Relaxed point defects in LuSc2NaIn2Se6 (Cmcm)

Each is one defect in a periodic cell, named by the atoms that it adds and removes. Nearby atoms may have rearranged, and its site needn't be the most stable one. Unless it was free, the lattice is the bulk crystal's, which may come from another functional.

One interstitial Lu atom (In12Lu7Na6Sc12Se36, charge +2, atomic moments summing to 0.5 μB), loosely relaxed in r2SCAN+rVV10:
73
Lattice="-11.7864 0 0 -5.8932 10.2461 0 0 0 -14.9215" pbc="T T T"
Lu -11.782 0.012 -14.915
Lu -11.784 6.81 -14.885
Se -7.895 2.235 -13.381
Se -9.718 5.672 -13.41
Se -5.911 5.822 -13.434
Se -7.913 9.03 -13.442
Se -15.671 9.052 -13.404
Se -11.788 9.184 -13.373
Se -3.9 2.262 -13.302
Se -11.844 2.445 -13.291
Se -13.767 5.556 -13.229
In -1.308 0.397 -11.206
In -9.946 0.961 -11.206
Na -5.921 1.114 -11.201
Lu -2.191 3.22 -11.212
In -7.88 4.404 -11.197
Na -11.27 4.905 -11.197
In -4.642 4.855 -11.207
In -13.713 7.99 -11.205
In -9.867 8.033 -11.205
Na -5.749 7.954 -11.198
Se -13.773 5.569 -9.173
Se -3.895 2.273 -9.105
Se -11.847 2.46 -9.128
Se -7.904 2.244 -9.027
Se -9.715 5.682 -8.995
Se -5.911 5.82 -8.976
Se -7.916 9.036 -8.964
Se -15.668 9.059 -9.004
Se -11.785 9.186 -9.039
Lu -11.784 0.018 -7.492
Sc -3.934 0.001 -7.48
Sc -9.796 3.447 -7.478
Lu -5.907 3.409 -7.478
Lu -11.79 6.815 -7.524
Sc -15.69 6.859 -7.454
Sc -13.762 10.244 -7.485
Sc -1.993 3.426 -7.446
Sc -7.885 6.849 -7.389
Se -5.884 1.079 -5.956
Se -9.809 1.204 -5.97
Se -2 1.184 -5.957
Se -11.792 4.485 -5.954
Se -3.9 4.606 -5.953
Se -13.757 7.991 -5.961
Se -7.872 4.585 -5.91
Se -5.866 7.932 -5.916
Se -9.822 8.013 -5.927
Na -11.8 2.271 -3.739
In -7.84 2.274 -3.742
In -3.982 2.297 -3.742
In -13.714 5.711 -3.739
In -9.899 5.705 -3.744
Na -5.885 5.699 -3.742
In -15.731 9.142 -3.741
Na -11.788 9.106 -3.742
In -7.845 9.135 -3.748
Se -7.86 4.584 -1.573
Se -5.865 7.925 -1.568
Se -9.826 8.017 -1.56
Se -5.881 1.078 -1.527
Se -9.815 1.207 -1.517
Se -1.993 1.184 -1.528
Se -11.788 4.481 -1.526
Se -3.898 4.611 -1.53
Se -13.75 7.99 -1.522
Sc -7.892 6.846 -0.099
Sc -9.784 3.445 -0.006
Lu -5.899 3.406 -0.005
Sc -1.997 3.42 -0.041
Sc -15.687 6.863 -0.03
Sc -13.766 10.243 -0.004
Sc -9.821 10.245 -0.008

One interstitial Sc atom (In12Lu6Na6Sc13Se36, charge +3), loosely relaxed in r2SCAN+rVV10:
73
Lattice="-11.7864 0 0 -5.8932 10.2461 0 0 0 -14.9215" pbc="T T T"
Lu -11.776 0.007 -14.914
Sc -3.923 0.009 -14.916
Sc -9.799 3.432 -14.904
Lu -5.888 3.403 -14.91
Lu -11.775 6.824 -14.897
Sc -13.768 10.241 -14.911
Se -7.892 2.234 -13.36
Se -9.732 5.669 -13.394
Se -5.894 5.812 -13.378
Se -7.876 9.035 -13.356
Se -15.677 9.066 -13.365
Se -11.778 9.189 -13.372
Se -3.874 2.265 -13.249
Se -11.873 2.402 -13.217
Se -13.745 5.549 -13.211
In -1.909 0.487 -11.194
In -9.849 1.102 -11.201
Na -5.954 1.106 -11.197
Sc -2.179 3.306 -11.241
In -7.872 4.457 -11.202
Na -11.289 4.83 -11.188
In -4.555 4.849 -11.196
In -9.955 7.941 -11.203
In -13.688 7.975 -11.197
Na -5.792 8.009 -11.216
Se -3.869 2.277 -9.166
Se -11.863 2.397 -9.188
Se -13.745 5.568 -9.195
Se -7.889 2.24 -9.044
Se -9.724 5.678 -9.007
Se -5.887 5.814 -9.028
Se -7.875 9.041 -9.044
Se -15.671 9.07 -9.043
Se -11.77 9.187 -9.034
Lu -11.772 0.008 -7.492
Sc -3.922 0.011 -7.489
Sc -9.802 3.431 -7.503
Lu -5.883 3.405 -7.492
Sc -1.975 3.416 -7.483
Lu -11.78 6.82 -7.507
Sc -15.68 6.861 -7.476
Sc -13.762 10.24 -7.499
Sc -7.875 6.82 -7.418
Se -5.867 1.084 -5.97
Se -9.801 1.201 -5.98
Se -1.986 1.18 -5.978
Se -11.785 4.472 -5.973
Se -3.88 4.604 -5.987
Se -5.868 7.915 -5.953
Se -13.758 7.99 -5.965
Se -9.778 8.016 -5.962
Se -7.867 4.583 -5.945
In -3.959 2.302 -3.753
In -13.718 5.698 -3.751
Na -11.79 2.273 -3.749
In -7.835 2.28 -3.742
In -9.891 5.699 -3.741
Na -5.876 5.704 -3.739
In -15.744 9.131 -3.745
Na -11.784 9.109 -3.736
In -7.825 9.133 -3.744
Se -5.867 1.083 -1.514
Se -9.81 1.206 -1.506
Se -1.988 1.18 -1.508
Se -11.783 4.476 -1.512
Se -7.864 4.585 -1.54
Se -3.889 4.607 -1.502
Se -5.868 7.913 -1.528
Se -13.759 7.992 -1.517
Se -9.786 8.025 -1.528
Sc -7.886 6.821 -0.066
Sc -1.984 3.415 -0.023
Sc -15.683 6.861 -0.008

One interstitial Sc atom (In12Lu6Na6Sc13Se36, charge +2, atomic moments summing to 0.6 μB), loosely relaxed in r2SCAN+rVV10:
73
Lattice="-11.7864 0 0 -5.8932 10.2461 0 0 0 -14.9215" pbc="T T T"
Lu -11.788 0.016 -14.914
Lu -5.893 3.399 -14.909
Lu -11.79 6.813 -14.893
Se -7.899 2.229 -13.374
Se -9.736 5.672 -13.407
Se -5.904 5.807 -13.397
Se -7.916 9.035 -13.428
Se -15.679 9.053 -13.4
Se -11.789 9.183 -13.373
Se -3.882 2.261 -13.27
Se -11.851 2.445 -13.282
Se -13.765 5.559 -13.232
In -1.293 0.465 -11.202
In -9.917 0.978 -11.206
Na -5.918 1.116 -11.201
Sc -2.224 3.184 -11.219
In -7.884 4.436 -11.197
Na -11.333 4.874 -11.198
In -4.514 4.883 -11.205
In -13.708 7.993 -11.204
In -9.873 8.016 -11.204
Na -5.798 7.963 -11.199
Se -13.771 5.579 -9.166
Se -3.876 2.272 -9.141
Se -11.849 2.453 -9.133
Se -7.908 2.239 -9.032
Se -9.732 5.683 -9.002
Se -5.905 5.81 -9.011
Se -7.918 9.041 -8.977
Se -15.676 9.061 -9.008
Se -11.786 9.187 -9.036
Lu -11.789 0.018 -7.485
Sc -3.928 0.001 -7.486
Lu -5.895 3.404 -7.5
Sc -1.988 3.428 -7.464
Sc -9.798 3.45 -7.483
Lu -11.792 6.816 -7.516
Sc -15.689 6.853 -7.463
Sc -13.767 10.244 -7.483
Sc -7.891 6.845 -7.408
Se -5.879 1.081 -5.965
Se -9.812 1.208 -5.968
Se -2.005 1.188 -5.962
Se -11.795 4.484 -5.953
Se -3.9 4.6 -5.967
Se -13.761 7.99 -5.957
Se -7.863 4.583 -5.93
Se -5.874 7.919 -5.932
Se -9.816 8.013 -5.932
Na -11.806 2.273 -3.739
In -7.836 2.283 -3.743
In -3.983 2.301 -3.745
In -13.722 5.701 -3.74
In -9.888 5.7 -3.747
Na -5.885 5.698 -3.742
In -15.745 9.137 -3.743
Na -11.785 9.106 -3.742
In -7.84 9.135 -3.748
Se -7.856 4.584 -1.555
Se -5.867 7.919 -1.551
Se -9.818 8.014 -1.555
Se -5.877 1.08 -1.52
Se -9.818 1.205 -1.519
Se -1.998 1.185 -1.522
Se -11.787 4.481 -1.527
Se -3.902 4.604 -1.518
Se -13.758 7.99 -1.528
Sc -7.892 6.843 -0.08
Sc -9.786 3.444 -0.002
Sc -1.994 3.423 -0.03
Sc -15.684 6.853 -0.02
Sc -13.769 10.242 -0.005
Sc -9.818 10.242 -0.003

One interstitial In atom (In13Lu6Na6Sc12Se36, charge +3), relaxed in r2SCAN+rVV10:
73
Lattice="-11.7864 0 0 -5.8932 10.2461 0 0 0 -14.9215" pbc="T T T"
Se -3.96 2.14 -13.455
Se -13.657 5.707 -13.493
Se -9.803 5.678 -13.461
Se -5.944 5.793 -13.471
Se -7.907 9.04 -13.451
Se -11.768 9.168 -13.47
Se -7.886 2.233 -13.418
Se -11.82 2.365 -13.412
Se -15.684 9.038 -13.416
In -3.921 4.532 -12.539
In -9.865 1.12 -11.227
Na -5.968 1.076 -11.225
In -1.861 1.061 -11.225
In -7.891 4.536 -11.23
Na -11.687 4.562 -11.233
In -13.65 8.039 -11.222
In -9.867 7.956 -11.228
Na -5.912 8.038 -11.236
In -3.934 4.535 -9.926
Se -7.887 2.244 -9.039
Se -3.948 2.15 -8.99
Se -11.816 2.373 -9.045
Se -13.671 5.72 -8.97
Se -9.806 5.682 -9.002
Se -5.944 5.805 -8.984
Se -15.69 9.048 -9.042
Se -7.918 9.052 -9.003
Se -11.765 9.175 -8.987
Sc -7.891 0 -7.497
Lu -0.002 0.003 -7.511
Sc -9.82 3.42 -7.499
Sc -13.69 3.367 -7.372
Lu -5.979 3.361 -7.361
Sc -15.699 6.929 -7.365
Lu -11.727 6.875 -7.378
Sc -7.949 6.858 -7.413
Sc -9.811 10.177 -7.392
Se -9.804 1.185 -5.971
Se -3.892 4.592 -5.986
Se -5.913 1.03 -5.901
Se -1.99 1.156 -5.915
Se -11.778 4.477 -5.908
Se -7.921 4.607 -5.914
Se -5.916 7.902 -5.93
Se -13.776 8.034 -5.894
Se -9.77 8.012 -5.834
Na -11.756 2.253 -3.775
In -7.876 2.259 -3.766
In -3.991 2.307 -3.765
In -9.879 5.646 -3.77
In -13.749 5.684 -3.769
Na -5.885 5.674 -3.778
Na -11.829 9.116 -3.772
In -15.786 9.176 -3.768
In -7.741 9.157 -3.769
Se -9.763 8.021 -1.701
Se -5.901 1.026 -1.635
Se -9.801 1.189 -1.565
Se -1.983 1.155 -1.615
Se -11.766 4.477 -1.63
Se -7.913 4.607 -1.622
Se -5.902 7.9 -1.608
Se -13.768 8.035 -1.645
Se -3.89 4.59 -1.547
Sc -13.679 3.368 -0.17
Lu -5.974 3.354 -0.174
Sc -15.689 6.926 -0.17
Lu -11.719 6.881 -0.161
Sc -7.943 6.854 -0.129
Sc -9.8 10.179 -0.134
Sc -9.811 3.417 -0.032
Lu -17.672 10.243 -0.024
Sc -13.782 10.242 -0.042

One interstitial In atom (In13Lu6Na6Sc12Se36, charge +1), relaxed in r2SCAN+rVV10:
73
Lattice="-11.7864 0 0 -5.8932 10.2461 0 0 0 -14.9215" pbc="T T T"
Se -15.716 9.06 -13.473
Se -7.856 9.052 -13.49
Se -7.903 2.253 -13.394
Se -3.875 2.266 -13.398
Se -11.782 2.437 -13.431
Se -13.779 5.72 -13.353
Se -9.786 5.713 -13.377
Se -5.888 5.78 -13.401
Se -11.783 9.242 -13.436
In -2.886 0.458 -11.19
In -9.04 0.564 -11.19
In -11.869 0.897 -11.188
Na -5.915 1.367 -11.189
Na -11.776 4.592 -11.19
In -7.808 4.59 -11.192
In -3.941 4.565 -11.19
In -10.076 7.945 -11.186
Na -5.899 7.852 -11.19
In -13.544 8.001 -11.193
Se -7.903 2.267 -8.99
Se -3.87 2.272 -8.985
Se -11.776 2.439 -8.953
Se -13.78 5.733 -9.027
Se -9.778 5.721 -9.01
Se -5.881 5.785 -8.984
Se -15.71 9.071 -8.906
Se -7.858 9.062 -8.887
Se -11.776 9.252 -8.948
Lu -5.885 3.434 -7.46
Lu -11.782 0.034 -7.369
Sc -7.874 0.015 -7.395
Sc -3.904 0.034 -7.385
Sc -13.774 3.482 -7.446
Sc -9.789 3.488 -7.432
Sc -7.851 6.839 -7.416
Sc -15.702 6.855 -7.42
Lu -11.785 6.88 -7.442
Se -5.894 1.093 -5.892
Se -9.773 1.244 -5.886
Se -1.995 1.25 -5.879
Se -11.786 4.524 -5.922
Se -7.871 4.608 -5.897
Se -3.892 4.618 -5.909
Se -5.888 7.91 -5.863
Se -13.77 8.029 -5.877
Se -9.786 8.028 -5.879
Na -11.785 2.313 -3.733
In -7.801 2.32 -3.73
In -3.998 2.325 -3.732
In -13.709 5.73 -3.731
In -9.878 5.725 -3.732
Na -5.886 5.717 -3.734
Na -11.777 9.114 -3.733
In -15.76 9.155 -3.735
In -7.82 9.158 -3.73
Se -5.89 1.088 -1.57
Se -9.779 1.244 -1.581
Se -1.994 1.251 -1.58
Se -7.872 4.611 -1.568
Se -3.901 4.62 -1.556
Se -5.882 7.908 -1.6
Se -13.771 8.032 -1.587
Se -9.792 8.034 -1.584
Se -11.783 4.521 -1.546
Lu -11.781 0.034 -0.089
Sc -7.879 0.012 -0.072
Sc -3.901 0.03 -0.071
Sc -7.856 6.837 -0.05
Lu -5.889 3.431 -0.005
Sc -13.781 3.48 -0.023
Sc -9.784 3.484 -0.026
Sc -15.701 6.852 -0.039
Lu -11.792 6.874 -0.024

One interstitial In atom (In13Lu6Na6Sc12Se36, charge +2, atomic moments summing to 0.7 μB), relaxed in r2SCAN+rVV10:
73
Lattice="-11.7864 0 0 -5.8932 10.2461 0 0 0 -14.9215" pbc="T T T"
Se -9.818 5.671 -13.466
Se -7.918 9.042 -13.479
Se -11.791 9.152 -13.464
Se -3.822 1.974 -13.415
Se -7.865 2.245 -13.388
Se -11.787 2.359 -13.41
Se -13.684 5.688 -13.432
Se -6.063 6.033 -13.431
Se -15.683 9.08 -13.411
In -4.098 4.482 -12.697
In -1.82 1.026 -11.281
In -7.873 4.566 -11.263
In -13.668 8.021 -11.25
In -9.847 7.961 -11.282
In -9.857 1.131 -11.212
Na -5.936 1.071 -11.237
Na -11.706 4.561 -11.238
Na -5.918 8.079 -11.197
In -3.923 4.538 -10.068
Se -7.871 2.245 -9.038
Se -3.918 2.172 -9.002
Se -11.802 2.373 -9.034
Se -13.691 5.703 -8.97
Se -9.8 5.674 -9.009
Se -5.913 5.789 -8.973
Se -15.686 9.049 -9.032
Se -7.908 9.044 -8.997
Se -11.763 9.173 -9
Lu -11.783 0.003 -7.499
Sc -7.879 -0.001 -7.5
Sc -9.807 3.418 -7.497
Sc -13.695 3.371 -7.385
Lu -5.945 3.369 -7.377
Sc -7.936 6.846 -7.423
Sc -15.696 6.913 -7.37
Lu -11.726 6.868 -7.4
Sc -9.808 10.176 -7.412
Se -9.793 1.184 -5.971
Se -3.882 4.592 -5.966
Se -5.898 1.03 -5.91
Se -1.994 1.157 -5.919
Se -11.776 4.479 -5.913
Se -7.902 4.599 -5.921
Se -5.91 7.898 -5.925
Se -13.765 8.027 -5.901
Se -9.772 8.001 -5.854
Na -11.76 2.252 -3.765
Na -5.892 5.666 -3.76
In -7.775 9.149 -3.757
In -15.776 9.171 -3.762
In -7.866 2.262 -3.736
In -3.998 2.311 -3.743
In -9.867 5.629 -3.744
In -13.742 5.687 -3.747
Na -11.837 9.133 -3.744
Se -9.825 8.003 -1.721
Se -5.915 1.08 -1.61
Se -9.8 1.19 -1.565
Se -1.975 1.169 -1.634
Se -11.778 4.464 -1.611
Se -7.88 4.565 -1.614
Se -5.891 7.916 -1.64
Se -13.791 8.035 -1.623
Se -3.891 4.604 -1.517
Sc -7.953 6.846 -0.17
Sc -13.703 3.353 -0.115
Lu -5.924 3.39 -0.071
Sc -15.717 6.936 -0.125
Lu -11.758 6.856 -0.133
Sc -9.82 10.172 -0.147
Sc -7.882 0.01 -0.039
Sc -9.796 3.418 -0.034
Lu -5.904 10.242 -0.033

Se in place of one Na atom (In12Lu6Na5Sc12Se37, charge -1), relaxed in r2SCAN+rVV10:
72
Lattice="-11.7864 0 0 -5.8932 10.2461 0 0 0 -14.9215" pbc="T T T"
Lu -5.901 3.398 -14.892
Se -11.789 2.262 -13.693
Se -13.787 5.626 -13.482
Se -9.797 5.628 -13.492
Se -15.708 9.012 -13.452
Se -7.931 2.218 -13.386
Se -3.875 2.224 -13.381
Se -5.898 5.74 -13.382
Se -7.871 9.019 -13.448
Se -11.788 9.158 -13.377
In -9.936 1.18 -11.319
In -1.774 1.248 -11.328
Na -5.898 1.171 -11.193
In -3.758 4.598 -11.173
In -13.688 7.863 -11.208
In -9.869 7.853 -11.221
Na -5.906 7.985 -11.212
In -8.13 4.563 -11.142
Se -11.682 3.455 -10.85
Se -7.944 2.299 -8.979
Se -3.849 2.304 -9.004
Se -5.884 5.801 -9.004
Se -15.68 9.074 -8.977
Se -7.876 9.082 -8.98
Se -11.777 9.212 -9.026
Se -13.802 5.722 -8.871
Se -9.745 5.724 -8.827
Se -11.752 2.534 -8.669
Sc -7.875 0.027 -7.476
Sc -3.89 0.048 -7.485
Lu -5.888 3.454 -7.505
Sc -15.714 6.877 -7.424
Lu -11.782 6.891 -7.398
Sc -7.833 6.882 -7.419
Lu -5.883 10.189 -7.431
Sc -2.069 3.542 -7.324
Sc -9.7 3.55 -7.274
Se -5.889 1.095 -5.968
Se -9.801 1.205 -5.895
Se -1.959 1.217 -5.916
Se -5.885 7.94 -5.859
Se -13.775 8.079 -5.876
Se -9.783 8.094 -5.887
Se -11.79 4.566 -5.79
Se -7.78 4.648 -5.817
Se -3.968 4.635 -5.84
Na -11.784 2.271 -3.744
In -7.779 2.271 -3.729
In -4.013 2.258 -3.724
Na -5.881 5.676 -3.697
In -13.752 5.755 -3.713
In -9.841 5.758 -3.712
In -15.744 9.128 -3.729
Na -11.781 9.133 -3.74
In -7.845 9.131 -3.733
Se -11.788 4.497 -1.65
Se -9.761 1.147 -1.625
Se -2.021 1.15 -1.623
Se -7.849 4.556 -1.595
Se -3.94 4.553 -1.589
Se -5.898 7.828 -1.633
Se -13.772 8.016 -1.583
Se -9.797 8.022 -1.574
Se -5.891 1.048 -1.53
Sc -9.804 3.412 -0.103
Sc -1.983 3.404 -0.091
Lu -5.893 10.162 -0.13
Lu -11.792 6.815 -0.043
Sc -7.868 6.781 -0.036
Sc -3.92 6.79 -0.033
Sc -13.783 10.213 -0.012
Sc -9.788 10.231 -0.007

Se in place of one Na atom (In12Lu6Na5Sc12Se37, charge -3), loosely relaxed in r2SCAN+rVV10:
72
Lattice="-11.7864 0 0 -5.8932 10.2461 0 0 0 -14.9215" pbc="T T T"
Sc -9.794 3.456 -14.403
Se -9.966 6.012 -13.75
Se -13.89 5.699 -13.662
Se -6.017 5.769 -13.466
Se -15.755 8.97 -13.46
Se -11.883 9.091 -13.509
Se -7.74 1.967 -13.443
Se -11.996 2.249 -13.371
Se -3.936 2.213 -13.445
Se -7.981 9.052 -13.403
Se -9.484 3.952 -11.569
In -13.703 7.735 -11.264
Na -5.436 0.774 -11.246
In -6.789 3.871 -11.201
In -3.702 4.207 -11.195
In -12.246 4.257 -11.181
In -9.996 7.432 -11.204
Na -5.973 8.081 -11.218
In -9.833 1.209 -11.135
Se -3.95 2.224 -8.964
Se -11.869 2.321 -8.953
Se -7.988 9.015 -9.027
Se -7.959 2.145 -8.868
Se -5.979 5.773 -8.928
Se -15.729 8.969 -8.928
Se -11.881 9.113 -8.945
Se -13.894 5.681 -8.751
Se -9.891 5.685 -8.757
Sc -9.866 10.21 -7.482
Lu -5.988 10.178 -7.53
Sc -9.879 3.398 -7.418
Lu -5.978 3.385 -7.424
Sc -2.044 3.383 -7.395
Sc -7.953 6.826 -7.403
Sc -13.843 10.187 -7.389
Lu -11.867 6.828 -7.302
Sc -4.021 6.825 -7.331
Se -5.948 1.034 -5.888
Se -9.916 1.15 -5.925
Se -2.048 1.127 -5.927
Se -11.855 4.404 -5.826
Se -4.003 4.533 -5.828
Se -7.933 4.559 -5.838
Se -5.99 7.893 -5.848
Se -13.888 8.014 -5.757
Se -9.849 8.052 -5.823
In -4.047 2.206 -3.754
Na -11.867 9.134 -3.784
In -7.885 9.184 -3.759
Na -11.84 2.215 -3.677
In -13.753 5.6 -3.691
In -9.919 5.63 -3.662
Na -6.006 5.636 -3.727
In -15.958 9.276 -3.704
In -7.968 2.263 -3.628
Se -13.974 8.047 -1.773
Se -9.875 8.112 -1.755
Se -4.018 4.549 -1.653
Se -5.981 7.9 -1.659
Se -5.953 1.038 -1.627
Se -2.048 1.149 -1.581
Se -11.804 4.383 -1.567
Se -7.993 4.529 -1.486
Se -9.894 1.27 -1.431
Lu -11.959 6.875 -0.309
Sc -2.03 3.394 -0.089
Sc -4.053 6.819 -0.119
Sc -7.944 6.881 -0.122
Sc -13.867 10.175 -0.111
Lu -5.948 3.372 -0.048
Sc -9.86 10.222 -0.022
Lu -5.976 10.199 -0.003

Se in place of one Na atom (In12Lu6Na5Sc12Se37, charge -2, atomic moments summing to 0.7 μB), relaxed in r2SCAN+rVV10:
72
Lattice="-11.7864 0 0 -5.8932 10.2461 0 0 0 -14.9215" pbc="T T T"
Lu -5.976 10.193 -14.904
Sc -9.811 3.414 -14.498
Se -13.903 5.669 -13.633
Se -9.927 5.954 -13.588
Se -7.739 1.957 -13.458
Se -5.991 5.74 -13.459
Se -11.873 9.081 -13.478
Se -11.995 2.232 -13.377
Se -3.92 2.19 -13.438
Se -15.748 8.984 -13.416
Se -7.963 9.039 -13.381
Se -9.506 3.965 -11.706
In -13.712 7.731 -11.258
Na -5.48 0.83 -11.249
In -9.883 1.219 -11.151
In -6.75 3.898 -11.216
In -3.672 4.206 -11.191
In -12.281 4.258 -11.157
Na -5.995 8.023 -11.206
In -9.965 7.715 -11.101
Se -3.941 2.22 -8.968
Se -11.876 2.317 -8.964
Se -15.747 9.019 -8.981
Se -7.993 9.047 -9.018
Se -11.885 9.136 -8.964
Se -7.977 2.192 -8.903
Se -5.989 5.783 -8.948
Se -13.918 5.69 -8.758
Se -9.897 5.707 -8.828
Sc -9.878 10.226 -7.465
Lu -5.989 10.199 -7.504
Sc -9.9 3.419 -7.439
Lu -5.959 3.4 -7.44
Sc -2.057 3.39 -7.389
Sc -7.963 6.84 -7.422
Sc -4.04 6.849 -7.353
Sc -13.854 10.216 -7.415
Lu -11.874 6.836 -7.326
Se -5.969 1.045 -5.901
Se -2.053 1.13 -5.91
Se -9.909 1.16 -5.925
Se -7.951 4.574 -5.868
Se -5.998 7.91 -5.855
Se -11.86 4.423 -5.845
Se -4 4.563 -5.835
Se -13.898 8.021 -5.799
Se -9.869 8.039 -5.839
In -4.05 2.213 -3.754
Na -11.866 9.099 -3.788
Na -11.84 2.215 -3.679
In -13.745 5.606 -3.701
In -9.938 5.628 -3.667
Na -6.004 5.636 -3.733
In -7.916 9.143 -3.75
In -15.918 9.23 -3.735
In -7.955 2.253 -3.647
Se -4.001 4.557 -1.652
Se -13.934 7.999 -1.729
Se -9.858 8.026 -1.666
Se -5.939 0.987 -1.635
Se -2.047 1.12 -1.585
Se -5.979 7.893 -1.642
Se -9.884 1.225 -1.452
Se -11.792 4.38 -1.54
Se -7.987 4.525 -1.477
Lu -11.941 6.841 -0.226
Lu -5.924 3.339 -0.068
Sc -2.034 3.368 -0.092
Sc -4.04 6.819 -0.104
Sc -7.911 6.863 -0.083
Sc -13.854 10.159 -0.105
Sc -9.851 10.196 -0.005

Se in place of one Lu atom (In12Lu5Na6Sc12Se37, charge +1), relaxed in r2SCAN+rVV10:
72
Lattice="-11.7864 0 0 -5.8932 10.2461 0 0 0 -14.9215" pbc="T T T"
Sc -15.699 6.815 -14.903
Lu -11.793 6.819 -14.902
Sc -7.9 6.818 -14.883
Se -5.917 10.243 -14.916
Se -11.817 2.252 -13.499
Se -7.908 2.23 -13.405
Se -3.929 2.246 -13.399
Se -9.82 5.603 -13.352
Se -5.908 5.753 -13.371
Se -15.767 9.098 -13.368
Se -7.832 9.117 -13.382
Se -11.798 9.182 -13.359
Se -13.776 5.615 -13.343
In -9.859 1.147 -11.178
Na -5.896 1.18 -11.201
In -1.92 1.16 -11.183
In -7.788 4.519 -11.191
In -3.993 4.522 -11.172
In -13.788 8.041 -11.224
In -9.772 8.021 -11.152
Na -5.885 7.962 -11.168
Na -11.785 4.619 -11.114
Se -11.81 9.173 -9.066
Se -7.884 2.239 -8.98
Se -3.917 2.235 -8.998
Se -11.782 2.36 -9.013
Se -13.795 5.664 -9.035
Se -9.795 5.675 -9.039
Se -5.892 5.766 -8.99
Se -15.69 9.078 -8.995
Se -7.882 9.076 -9.002
Lu -11.786 0.004 -7.458
Sc -7.873 -0.001 -7.456
Sc -3.917 0.006 -7.463
Sc -9.81 3.43 -7.462
Sc -1.982 3.416 -7.474
Lu -11.8 6.833 -7.484
Sc -7.873 6.821 -7.457
Lu -5.893 3.42 -7.438
Sc -15.703 6.832 -7.449
Se -5.871 1.076 -5.863
Se -9.797 1.177 -5.919
Se -1.993 1.172 -5.924
Se -11.797 4.485 -5.934
Se -7.892 4.582 -5.883
Se -3.891 4.581 -5.89
Se -5.9 7.891 -5.909
Se -13.771 8.015 -5.922
Se -9.803 8.009 -5.944
Na -5.901 5.631 -3.805
In -7.915 2.233 -3.718
In -3.904 2.205 -3.731
Na -11.799 2.281 -3.748
In -13.707 5.724 -3.744
In -9.913 5.729 -3.743
In -15.777 9.091 -3.725
Na -11.795 9.069 -3.726
In -7.838 9.098 -3.741
Se -5.908 1.058 -1.566
Se -1.945 1.147 -1.555
Se -11.8 4.487 -1.553
Se -7.889 4.64 -1.572
Se -3.933 4.625 -1.578
Se -9.87 1.13 -1.542
Se -13.779 7.999 -1.524
Se -9.801 8.014 -1.513
Se -5.895 7.988 -1.426
Sc -3.929 0.013 0
Sc -9.81 3.423 -0.039
Lu -5.92 3.419 -0.021
Sc -2.011 3.427 -0.023
Sc -13.778 10.234 -0.001

Se in place of one Lu atom (In12Lu5Na6Sc12Se37, charge -1), relaxed in r2SCAN+rVV10:
72
Lattice="-11.7864 0 0 -5.8932 10.2461 0 0 0 -14.9215" pbc="T T T"
Lu -5.904 3.384 -14.915
Sc -13.709 3.447 -14.768
Sc -9.872 3.446 -14.787
Se -15.809 9.054 -13.494
Se -7.794 9.072 -13.506
Se -13.86 5.789 -13.415
Se -9.726 5.79 -13.411
Se -5.904 5.764 -13.425
Se -11.8 9.203 -13.38
Se -7.899 2.202 -13.33
Se -3.916 2.212 -13.321
Se -11.79 2.869 -12.979
In -9.986 1.147 -11.353
In -1.798 1.151 -11.347
In -13.813 8.092 -11.297
Na -5.904 1.165 -11.15
In -7.826 4.562 -11.207
In -3.952 4.568 -11.193
Na -5.897 8.01 -11.221
In -9.771 8.079 -11.202
Na -11.799 4.839 -10.989
Se -7.906 2.228 -9.019
Se -3.899 2.23 -9.032
Se -11.787 2.351 -8.999
Se -13.802 5.679 -8.999
Se -9.797 5.691 -9.007
Se -5.896 5.762 -9.006
Se -15.696 9.057 -8.986
Se -7.884 9.054 -8.987
Se -11.804 9.174 -9.025
Sc -3.91 0.004 -7.464
Sc -9.823 3.41 -7.475
Lu -5.896 3.393 -7.481
Sc -1.973 3.4 -7.486
Sc -13.785 10.235 -7.459
Lu -5.893 10.241 -7.459
Sc -15.719 6.843 -7.437
Lu -11.806 6.849 -7.441
Sc -7.866 6.828 -7.442
Se -5.885 1.066 -5.897
Se -9.8 1.186 -5.933
Se -1.992 1.182 -5.934
Se -11.796 4.478 -5.915
Se -7.897 4.555 -5.914
Se -3.897 4.557 -5.917
Se -5.903 7.887 -5.918
Se -13.797 8.012 -5.887
Se -9.787 8.01 -5.904
Na -5.898 5.417 -3.919
Na -11.793 9.079 -3.766
Na -11.796 2.237 -3.718
In -7.932 2.176 -3.662
In -3.904 2.164 -3.71
In -13.742 5.675 -3.709
In -9.872 5.681 -3.719
In -15.897 9.1 -3.57
In -7.711 9.097 -3.568
Se -5.9 7.39 -1.929
Se -13.776 8.035 -1.6
Se -9.795 8.046 -1.588
Se -5.904 1.049 -1.544
Se -11.79 4.48 -1.491
Se -7.964 4.46 -1.507
Se -3.838 4.459 -1.502
Se -9.902 1.188 -1.432
Se -1.894 1.203 -1.437
Sc -7.82 6.798 -0.131
Sc -3.986 6.806 -0.148
Sc -3.885 0.016 0
Se -0.034 0.02 -0.008
Lu -11.789 6.861 -0.001
Sc -13.824 10.237 -0.004
